Relaxed structures from a DFT study of SiH4 adsorbed on Si-terminated C54-TiSi2(111) precovered with 7.3 Cl per nm²

They can include metastable forms and reference structures, such as a clean host or a free molecule. Learned potentials proposed many of the starting structures, and made any amorphous part.

A slab (Cl10H4Si49Ti24), relaxed in rev-vdW-DF2 with the first 30 atoms held:
87
Lattice="11.8869 0 0 -3.2621 11.4608 0 0 0 25" pbc="T T F"
Si 0.07 2.651 6
Si 6.014 2.651 6
Si 2.945 6.471 6
Si 8.889 6.471 6
Si -0.123 10.292 6
Si 5.82 10.292 6
Si 3.042 1.896 6.934
Si 8.986 1.896 6.934
Si -0.026 5.716 6.934
Si 5.917 5.716 6.934
Si 2.849 9.536 6.934
Si 8.792 9.536 6.934
Ti 5.072 0.384 7.256
Ti 11.016 0.384 7.256
Ti 2.004 4.204 7.256
Ti 7.947 4.204 7.256
Ti -1.065 8.024 7.256
Ti 4.879 8.024 7.256
Ti -0.968 3.448 8.19
Ti 4.975 3.448 8.19
Ti 1.907 7.269 8.19
Ti 7.85 7.269 8.19
Ti -1.162 11.089 8.19
Ti 4.782 11.089 8.19
Si 1.062 1.936 8.512
Si 7.005 1.936 8.512
Si 3.937 5.757 8.512
Si 9.88 5.757 8.512
Si 0.868 9.577 8.512
Si 6.812 9.577 8.512
Si 3.98 1.184 9.44
Si 9.933 1.196 9.444
Si 0.937 5.019 9.423
Si 3.792 8.825 9.425
Si 6.893 5.025 9.465
Si -2.148 8.852 9.459
Si 8.868 3.444 9.734
Si 2.934 3.471 9.709
Si 5.794 7.245 9.737
Si -0.164 7.291 9.684
Si 2.727 11.086 9.72
Si 8.677 11.097 9.716
Si 5.896 2.684 10.528
Si 5.685 10.345 10.509
Si -0.055 2.699 10.556
Si 8.802 6.532 10.641
Si -0.222 10.35 10.656
Si 2.924 6.519 10.781
Ti -1.079 4.987 11.041
Ti 1.957 1.205 11.051
Ti 7.93 1.163 11.095
Ti 1.81 8.836 11.056
Ti 7.688 8.825 11.068
Ti 4.904 4.961 11.167
Ti 10.957 0.384 11.944
Ti 1.814 4.167 11.903
Si 0.791 6.552 11.94
Ti -1.221 8.032 11.93
Ti 4.939 0.353 11.959
Ti 7.915 4.176 12.004
Ti 4.823 8.022 11.97
Si 3.907 2.718 12.124
Si 6.881 6.48 12.141
Si -2.172 10.373 12.106
Si 9.991 2.692 12.178
Si 3.731 10.341 12.187
Si 6.05 10.087 12.85
Si 6.229 2.394 12.881
Si 0.426 2.35 13.09
Si 9.577 5.643 13.306
Si 0.467 9.404 13.283
Si 4.202 5.348 13.6
Cl 3.699 0.014 14.092
Cl 2.005 5.238 14.149
Cl 9.365 7.704 14.066
Cl 4.346 7.461 14.35
Cl 7.579 3.19 14.434
Cl 7.029 11.19 14.451
Cl 0.797 2.026 15.147
Cl 10.472 4.921 15.067
Cl 1.108 8.56 15.104
H 3.735 10.9 15.148
Cl 4.765 4.422 15.393
Si 6.811 -0.001 16.523
H 5.726 1.02 16.479
H 8.084 0.637 16.961
H 3.178 10.359 17.453

A slab (Cl10H4Si49Ti24), relaxed in rev-vdW-DF2 with the first 30 atoms held:
87
Lattice="11.8869 0 0 -3.2621 11.4608 0 0 0 25" pbc="T T F"
Si 0.07 2.651 6
Si 6.014 2.651 6
Si 2.945 6.471 6
Si 8.889 6.471 6
Si -0.123 10.292 6
Si 5.82 10.292 6
Si 3.042 1.896 6.934
Si 8.986 1.896 6.934
Si -0.026 5.716 6.934
Si 5.917 5.716 6.934
Si 2.849 9.536 6.934
Si 8.792 9.536 6.934
Ti 5.072 0.384 7.256
Ti 11.016 0.384 7.256
Ti 2.004 4.204 7.256
Ti 7.947 4.204 7.256
Ti -1.065 8.024 7.256
Ti 4.879 8.024 7.256
Ti -0.968 3.448 8.19
Ti 4.975 3.448 8.19
Ti 1.907 7.269 8.19
Ti 7.85 7.269 8.19
Ti -1.162 11.089 8.19
Ti 4.782 11.089 8.19
Si 1.062 1.936 8.512
Si 7.005 1.936 8.512
Si 3.937 5.757 8.512
Si 9.88 5.757 8.512
Si 0.868 9.577 8.512
Si 6.812 9.577 8.512
Si 3.979 1.185 9.439
Si 9.934 1.195 9.444
Si 0.937 5.019 9.423
Si 3.792 8.825 9.425
Si 6.894 5.025 9.466
Si -2.147 8.852 9.46
Si 8.868 3.444 9.734
Si 2.934 3.472 9.709
Si 5.794 7.245 9.737
Si -0.163 7.291 9.685
Si 2.726 11.086 9.719
Si 8.677 11.097 9.717
Si 5.896 2.684 10.527
Si 5.685 10.345 10.508
Si -0.055 2.698 10.556
Si 8.804 6.533 10.642
Si -0.222 10.349 10.658
Si 2.924 6.519 10.781
Ti -1.078 4.987 11.042
Ti 1.957 1.205 11.051
Ti 7.93 1.163 11.094
Ti 1.811 8.836 11.055
Ti 7.688 8.826 11.069
Ti 4.904 4.961 11.166
Ti 10.956 0.384 11.944
Ti 1.814 4.166 11.903
Si 0.792 6.552 11.941
Ti -1.219 8.034 11.932
Ti 4.938 0.353 11.958
Ti 7.915 4.176 12.004
Ti 4.823 8.021 11.97
Si 3.907 2.718 12.123
Si 6.881 6.481 12.14
Si -2.173 10.374 12.108
Si 9.99 2.692 12.179
Si 3.73 10.339 12.183
Si 6.05 10.087 12.849
Si 6.231 2.392 12.88
Si 0.424 2.351 13.09
Si 9.577 5.642 13.307
Si 0.472 9.407 13.286
Si 4.202 5.346 13.598
Cl 3.702 0.017 14.095
Cl 2.003 5.242 14.146
Cl 9.367 7.704 14.067
Cl 4.354 7.455 14.349
Cl 7.572 3.192 14.433
Cl 7.015 11.189 14.46
H 3.6 11.16 15.025
Cl 0.794 2.025 15.147
Cl 10.471 4.919 15.068
Cl 1.132 8.565 15.102
Cl 4.756 4.416 15.394
Si 3.768 11.101 16.511
H 7.952 0.733 16.932
H 4.352 9.778 16.873
H 2.439 11.272 17.16

A slab (Cl10H4Si49Ti24), relaxed in rev-vdW-DF2 with the first 30 atoms held:
87
Lattice="11.8869 0 0 -3.2621 11.4608 0 0 0 25" pbc="T T F"
Si 0.07 2.651 6
Si 6.014 2.651 6
Si 2.945 6.471 6
Si 8.889 6.471 6
Si -0.123 10.292 6
Si 5.82 10.292 6
Si 3.042 1.896 6.934
Si 8.986 1.896 6.934
Si -0.026 5.716 6.934
Si 5.917 5.716 6.934
Si 2.849 9.536 6.934
Si 8.792 9.536 6.934
Ti 5.072 0.384 7.256
Ti 11.016 0.384 7.256
Ti 2.004 4.204 7.256
Ti 7.947 4.204 7.256
Ti -1.065 8.024 7.256
Ti 4.879 8.024 7.256
Ti -0.968 3.448 8.19
Ti 4.975 3.448 8.19
Ti 1.907 7.269 8.19
Ti 7.85 7.269 8.19
Ti -1.162 11.089 8.19
Ti 4.782 11.089 8.19
Si 1.062 1.936 8.512
Si 7.005 1.936 8.512
Si 3.937 5.757 8.512
Si 9.88 5.757 8.512
Si 0.868 9.577 8.512
Si 6.812 9.577 8.512
Si 4.001 1.192 9.439
Si 9.938 1.19 9.437
Si 6.893 5.049 9.418
Si -2.155 8.848 9.438
Si 3.804 8.831 9.43
Si 0.937 5.021 9.463
Si 2.94 3.455 9.723
Si 8.835 3.469 9.685
Si -0.149 7.288 9.683
Si 5.792 7.268 9.706
Si 2.691 11.06 9.701
Si 8.68 11.111 9.728
Si 5.893 2.678 10.492
Si 5.724 10.311 10.542
Si 8.752 6.535 10.58
Si 2.891 6.502 10.673
Si -0.207 10.332 10.726
Si 0.025 2.763 10.784
Ti 7.914 1.117 11.046
Ti -1.117 5.028 11.031
Ti 1.812 8.779 11.012
Ti 2.007 1.196 11.06
Ti 4.93 4.976 11.056
Ti 7.752 8.833 11.164
Ti -1.211 7.981 11.848
Ti 10.818 0.279 11.949
Ti 7.912 4.283 11.934
Ti 4.707 7.958 11.942
Ti 4.997 0.352 11.991
Si 9.807 2.614 12.016
Ti 1.977 4.205 11.95
Si 0.864 6.409 12.015
Si 3.915 2.67 12.216
Si 6.792 6.526 12.18
Si -2.153 10.319 12.25
Si 3.793 10.311 12.224
Si 6.238 2.577 12.825
Si 6.067 9.962 13.099
Si 0.927 1.697 13.173
Si 8.916 6.751 13.2
Si 2.862 0.03 13.412
Si 3.7 5.464 13.35
Cl 0.706 8.173 13.46
Cl 9.424 3.7 13.95
Cl 3.748 7.524 14.153
Cl 2.71 10.896 14.17
Cl 0.99 3.535 14.265
Cl 11.386 0.663 14.422
H 6.722 2.322 15.118
Cl 4.564 4.637 15.099
Cl 6.212 9.626 15.181
Cl 8.811 6.84 15.305
Cl 2.909 0.495 15.484
H 8.537 1.111 16.185
Si 7.339 1.958 16.443
H 7.73 3.22 17.132
H 6.328 1.211 17.241

A slab (Cl10H4Si49Ti24), relaxed in rev-vdW-DF2 with the first 30 atoms held:
87
Lattice="11.8869 0 0 -3.2621 11.4608 0 0 0 25" pbc="T T F"
Si 0.07 2.651 6
Si 6.014 2.651 6
Si 2.945 6.471 6
Si 8.889 6.471 6
Si -0.123 10.292 6
Si 5.82 10.292 6
Si 3.042 1.896 6.934
Si 8.986 1.896 6.934
Si -0.026 5.716 6.934
Si 5.917 5.716 6.934
Si 2.849 9.536 6.934
Si 8.792 9.536 6.934
Ti 5.072 0.384 7.256
Ti 11.016 0.384 7.256
Ti 2.004 4.204 7.256
Ti 7.947 4.204 7.256
Ti -1.065 8.024 7.256
Ti 4.879 8.024 7.256
Ti -0.968 3.448 8.19
Ti 4.975 3.448 8.19
Ti 1.907 7.269 8.19
Ti 7.85 7.269 8.19
Ti -1.162 11.089 8.19
Ti 4.782 11.089 8.19
Si 1.062 1.936 8.512
Si 7.005 1.936 8.512
Si 3.937 5.757 8.512
Si 9.88 5.757 8.512
Si 0.868 9.577 8.512
Si 6.812 9.577 8.512
Si 9.918 1.186 9.44
Si 6.889 5.027 9.422
Si 3.812 8.844 9.442
Si 3.973 1.193 9.461
Si 0.978 5.025 9.46
Si -2.123 8.828 9.453
Si 2.947 3.455 9.746
Si 8.855 3.468 9.707
Si -0.13 7.243 9.733
Si 5.791 7.261 9.696
Si 2.738 11.08 9.71
Si 8.662 11.085 9.717
Si 0.015 2.675 10.539
Si 5.886 2.704 10.545
Si -0.262 10.306 10.589
Si 2.863 6.541 10.651
Si 5.704 10.345 10.668
Si 8.869 6.504 10.832
Ti 7.901 1.202 11.038
Ti 4.884 5.01 10.991
Ti 1.777 8.846 11.049
Ti 7.706 8.791 11.02
Ti -1.028 4.942 11.08
Ti 2.033 1.158 11.233
Ti 4.93 0.344 11.887
Ti -1.105 8.028 11.94
Ti 4.725 8.018 11.932
Ti 10.877 0.324 11.975
Ti 7.764 4.119 11.969
Ti 1.981 4.187 12.008
Si 6.759 6.507 12.014
Si 9.885 2.69 12.05
Si 0.937 6.498 12.132
Si -2.268 10.237 12.091
Si 3.752 10.384 12.133
Si 4.112 2.822 12.202
Si 0.286 2.371 12.905
Si 6.337 2.264 13.089
Si 0.438 9.611 13.214
Si 10.02 5.4 13.291
Si 3.697 5.551 13.315
Si 6.432 9.371 13.274
Cl 3.132 0.384 13.581
Cl 3.592 7.6 14.101
Cl 6.447 11.427 14.129
Cl -1.766 7.305 14.314
Cl 8.361 4.565 14.43
Cl 1.196 3.522 14.524
Cl 6.53 1.62 15.1
Cl 4.58 4.782 15.068
Cl 7.029 8.449 15.08
H -2.371 10.563 15.055
Cl 0.965 9.352 15.232
Si -2.324 10.782 16.534
H 2.049 0.266 16.843
H 8.266 11.369 16.972
H -2.093 9.478 17.214

A slab (Cl10H4Si49Ti24), relaxed in rev-vdW-DF2 with the first 30 atoms held:
87
Lattice="11.8869 0 0 -3.2621 11.4608 0 0 0 25" pbc="T T F"
Si 0.07 2.651 6
Si 6.014 2.651 6
Si 2.945 6.471 6
Si 8.889 6.471 6
Si -0.123 10.292 6
Si 5.82 10.292 6
Si 3.042 1.896 6.934
Si 8.986 1.896 6.934
Si -0.026 5.716 6.934
Si 5.917 5.716 6.934
Si 2.849 9.536 6.934
Si 8.792 9.536 6.934
Ti 5.072 0.384 7.256
Ti 11.016 0.384 7.256
Ti 2.004 4.204 7.256
Ti 7.947 4.204 7.256
Ti -1.065 8.024 7.256
Ti 4.879 8.024 7.256
Ti -0.968 3.448 8.19
Ti 4.975 3.448 8.19
Ti 1.907 7.269 8.19
Ti 7.85 7.269 8.19
Ti -1.162 11.089 8.19
Ti 4.782 11.089 8.19
Si 1.062 1.936 8.512
Si 7.005 1.936 8.512
Si 3.937 5.757 8.512
Si 9.88 5.757 8.512
Si 0.868 9.577 8.512
Si 6.812 9.577 8.512
Si 3.98 1.232 9.419
Si 9.887 1.205 9.429
Si 6.89 5.032 9.43
Si 0.969 5.041 9.468
Si 3.8 8.839 9.452
Si -2.178 8.857 9.478
Si 2.932 3.457 9.73
Si 8.875 3.468 9.677
Si -0.204 7.268 9.712
Si 5.789 7.262 9.706
Si 2.698 11.125 9.693
Si 8.623 11.132 9.728
Si 5.914 2.63 10.547
Si -0.053 2.73 10.486
Si -0.202 10.393 10.455
Si 8.747 6.5 10.608
Si 5.751 10.322 10.6
Si 2.854 6.516 10.653
Ti 4.87 4.945 11.037
Ti 1.755 8.813 11.005
Ti 2 1.201 11.103
Ti -1.057 5.042 11.063
Ti 7.996 1.153 11.188
Ti 7.781 8.807 11.281
Ti 7.808 4.207 11.805
Ti 4.697 7.965 11.928
Ti 5.021 0.399 11.977
Ti 10.867 0.383 12.03
Ti 1.947 4.233 11.965
Ti -1.221 7.959 12.022
Si 9.874 2.877 12.141
Si 6.722 6.431 12.128
Si 3.681 10.263 12.124
Si 3.873 2.662 12.215
Si 0.863 6.493 12.219
Si -2.234 10.445 12.239
Si 0.235 2.545 12.848
Si 0.034 10.204 12.781
Si 6.168 2.676 12.918
Si 9.379 5.528 13.221
Si 3.662 5.541 13.318
Si 6.126 9.581 13.271
Cl 8.951 0.422 13.593
Cl 8.843 7.899 13.65
Cl 3.521 7.593 14.08
Cl 0.238 7.397 14.184
Cl 2.753 11.005 14.203
Cl -2.989 11.211 14.281
Cl 1.153 3.545 14.529
Cl 4.555 4.788 15.08
Cl 9.792 5.141 15.228
H 3.439 1.322 15.258
Cl 6.313 9.228 15.325
H -0.134 10.41 15.67
Si 3.255 0.291 16.321
H 2.011 0.583 17.089
H 4.432 0.288 17.233

A slab (Cl10Si48Ti24), relaxed in rev-vdW-DF2 with the first 30 atoms held:
82
Lattice="11.8869 0 0 -3.2621 11.4608 0 0 0 25" pbc="T T F"
Si 0.07 2.651 6
Si 6.014 2.651 6
Si 2.945 6.471 6
Si 8.889 6.471 6
Si -0.123 10.292 6
Si 5.82 10.292 6
Si 3.042 1.896 6.934
Si 8.986 1.896 6.934
Si -0.026 5.716 6.934
Si 5.917 5.716 6.934
Si 2.849 9.536 6.934
Si 8.792 9.536 6.934
Ti 5.072 0.384 7.256
Ti 11.016 0.384 7.256
Ti 2.004 4.204 7.256
Ti 7.947 4.204 7.256
Ti -1.065 8.024 7.256
Ti 4.879 8.024 7.256
Ti -0.968 3.448 8.19
Ti 4.975 3.448 8.19
Ti 1.907 7.269 8.19
Ti 7.85 7.269 8.19
Ti -1.162 11.089 8.19
Ti 4.782 11.089 8.19
Si 1.062 1.936 8.512
Si 7.005 1.936 8.512
Si 3.937 5.757 8.512
Si 9.88 5.757 8.512
Si 0.868 9.577 8.512
Si 6.812 9.577 8.512
Si 3.98 1.184 9.44
Si 9.934 1.195 9.444
Si 0.937 5.019 9.422
Si 3.792 8.825 9.424
Si 6.894 5.025 9.465
Si -2.148 8.853 9.46
Si 8.868 3.443 9.733
Si 2.934 3.471 9.709
Si 5.794 7.246 9.736
Si -0.164 7.292 9.684
Si 2.727 11.087 9.72
Si 8.678 11.097 9.717
Si 5.897 2.685 10.527
Si 5.684 10.345 10.511
Si -0.055 2.699 10.555
Si 8.803 6.534 10.64
Si -0.222 10.351 10.659
Si 2.922 6.518 10.78
Ti 1.956 1.206 11.05
Ti -1.079 4.987 11.039
Ti 7.929 1.164 11.093
Ti 1.81 8.835 11.054
Ti 7.689 8.827 11.07
Ti 4.903 4.961 11.165
Ti 10.954 0.384 11.943
Ti 1.813 4.165 11.903
Si 0.79 6.552 11.938
Ti -1.22 8.035 11.931
Ti 4.942 0.353 11.962
Ti 7.916 4.176 12.004
Ti 4.822 8.019 11.969
Si 3.907 2.717 12.122
Si 6.88 6.48 12.139
Si -2.171 10.378 12.113
Si 9.992 2.694 12.177
Si 3.73 10.338 12.187
Si 6.231 2.392 12.881
Si 6.05 10.082 12.851
Si 0.429 2.344 13.09
Si 9.579 5.643 13.305
Si 0.469 9.404 13.288
Si 4.199 5.346 13.597
Cl 3.724 0.01 14.105
Cl 2.003 5.234 14.148
Cl 9.363 7.704 14.065
Cl 4.346 7.455 14.346
Cl 7.574 3.192 14.431
Cl 6.992 11.203 14.457
Cl 0.805 2.014 15.144
Cl 10.478 4.922 15.063
Cl 1.122 8.55 15.097
Cl 4.761 4.421 15.391
